Relaxed structures from a DFT study of N on C's site next to O on C's site in SiC (P63mc); 4H polytype, on the hexagonal site of C and the quasi-cubic site of C

They can include metastable forms, forms that only their symmetry keeps from distorting, and reference structures, such as a clean host or a free molecule. Many lattices were held, and may come from another functional. Learned potentials proposed many of the starting structures, and made any amorphous part.

A supercell with the defect (78 C, 1 N, 1 O and 80 Si atoms, net moment 1 μB), relaxed in HSE06:
160
Lattice="-6.1558 10.6622 0 7.6948 -2.6655 -10.0772 -12.3116 -5.3311 0" pbc="T T T"
Si 4.657 -2.663 -10.076
Si -4.607 -7.491 -9.821
C -6.214 -5.241 -8.203
C -3.012 -5.229 -8.202
C -7.703 -2.652 -8.19
C 1.562 -2.666 -8.187
C 4.699 -2.674 -8.177
C -4.616 -2.638 -8.188
C -1.517 -2.629 -8.189
C -9.243 -0.038 -8.21
C -6.17 0.016 -8.19
C -3.082 0.007 -8.188
C 0.006 0.003 -8.189
C 3.084 -0.01 -8.187
C -1.551 2.644 -8.19
C 1.537 2.646 -8.186
C -7.778 2.67 -8.179
C -4.637 2.672 -8.19
C -6.153 5.333 -8.191
C -3.067 5.33 -8.192
C -0.002 5.276 -8.213
Si -4.613 -6.098 -7.777
O -10.781 2.133 -7.657
Si -6.166 -3.512 -7.553
Si -3.059 -3.499 -7.554
Si 0.007 -3.548 -7.56
Si -7.697 -0.899 -7.567
Si -4.623 -0.871 -7.559
Si -1.533 -0.87 -7.555
Si 1.542 -0.889 -7.556
Si 4.632 -0.88 -7.554
Si -6.184 1.788 -7.556
Si -3.094 1.774 -7.557
Si -0.003 1.766 -7.552
Si 3.082 1.768 -7.558
Si -4.618 4.448 -7.561
Si -1.547 4.409 -7.57
Si 1.537 4.409 -7.552
Si -7.706 4.463 -7.556
Si -3.053 7.108 -7.556
Si -9.203 1.651 -7.462
Si -0.043 6.968 -7.46
C -10.773 4.411 -5.786
C -7.697 -6.227 -5.662
C -9.233 -3.557 -5.662
C -6.151 -3.552 -5.663
C -3.08 -3.547 -5.664
C -10.774 -0.891 -5.656
C -7.695 -0.896 -5.666
C -4.619 -0.884 -5.663
C -1.539 -0.886 -5.657
C 1.537 -0.891 -5.659
C -6.155 1.779 -5.662
C -3.081 1.775 -5.662
C 0 1.766 -5.652
C -7.694 4.438 -5.666
C -4.618 4.442 -5.666
C -1.541 4.43 -5.67
C -6.159 7.108 -5.664
C -3.083 7.106 -5.662
C -12.359 1.741 -5.603
C -9.193 1.745 -5.606
Si -6.139 -5.346 -5.08
Si -10.775 2.652 -5.078
Si -9.25 5.318 -5.083
Si -7.69 -2.672 -5.039
Si -4.615 -2.661 -5.039
Si -1.54 -2.665 -5.038
Si -9.225 -0.02 -5.012
Si -6.156 0.001 -5.039
Si -3.078 0.002 -5.037
Si 0.001 -0.011 -5.017
Si 3.08 -0.001 -5.039
Si -7.681 2.666 -5.018
Si -4.615 2.666 -5.04
Si -1.539 2.66 -5.038
Si 1.54 2.662 -5.036
Si -6.157 5.331 -5.043
Si -3.077 5.328 -5.044
Si -0.01 5.308 -5.01
Si -4.621 7.996 -5.04
Si -1.557 7.994 -5.015
C -9.237 -5.329 -3.151
C -10.773 -2.66 -3.15
C -10.777 2.668 -3.172
C -4.616 2.663 -3.15
C -1.535 2.667 -3.153
C -12.305 5.327 -3.173
C -9.245 5.321 -3.178
C -6.156 5.326 -3.153
C -3.077 5.331 -3.157
C -7.691 -2.667 -3.149
C -4.613 -2.664 -3.149
C -12.315 -0.004 -3.133
C -9.231 -0.004 -3.136
C -6.152 0.001 -3.148
C -3.072 0.001 -3.148
C 0.002 -0.025 -3.107
C -13.863 2.671 -3.134
C -7.688 2.669 -3.137
C -7.696 7.989 -3.148
C -4.619 7.992 -3.148
Si -10.772 -4.434 -2.514
Si -7.692 -4.446 -2.527
Si -12.31 -1.775 -2.514
Si -9.226 -1.775 -2.517
Si -6.15 -1.777 -2.52
Si -3.071 -1.776 -2.525
Si -13.856 0.892 -2.515
Si -10.772 0.894 -2.524
Si -7.688 0.89 -2.515
Si -4.608 0.887 -2.515
Si -1.533 0.894 -2.512
Si -15.401 3.562 -2.519
Si -12.312 3.557 -2.529
Si -9.239 3.552 -2.531
Si -6.151 3.553 -2.515
Si -3.078 3.558 -2.526
Si -10.772 6.216 -2.532
Si -7.703 6.204 -2.531
Si -4.617 6.213 -2.521
Si -6.157 8.844 -2.496
N -6.161 8.623 -0.723
C -10.728 -4.359 -0.645
C -12.309 -1.75 -0.619
C -6.136 -1.776 -0.623
C -9.198 -1.736 -0.631
C -13.859 0.904 -0.621
C -10.768 0.901 -0.626
C -7.676 0.899 -0.621
C -4.596 0.882 -0.614
C -1.569 0.96 -0.64
C -9.24 3.546 -0.631
C -6.151 3.548 -0.621
C -15.437 3.568 -0.624
C -12.324 3.561 -0.628
C -3.097 3.585 -0.638
C -13.857 6.219 -0.622
C -10.771 6.219 -0.629
C -7.708 6.189 -0.63
C -4.618 6.209 -0.625
C -9.189 8.888 -0.629
Si -7.685 -2.66 -0.005
Si -10.734 -2.599 -0.01
Si -12.313 0.023 -0.002
Si -9.217 0.027 -0.002
Si -6.141 0.001 -0.002
Si -13.875 2.679 -0.005
Si -10.781 2.67 -0.004
Si -7.693 2.669 -0.004
Si -4.611 2.664 -0.002
Si -1.569 2.724 -0.011
Si -15.422 5.345 -0.001
Si -12.319 5.336 -0.006
Si -9.243 5.314 -0.006
Si -6.158 5.317 -0.005
Si -3.086 5.341 -0.002
Si -10.75 7.996 -0.007
Si -7.67 7.964 -0.032
Si -4.652 7.978 -0.028
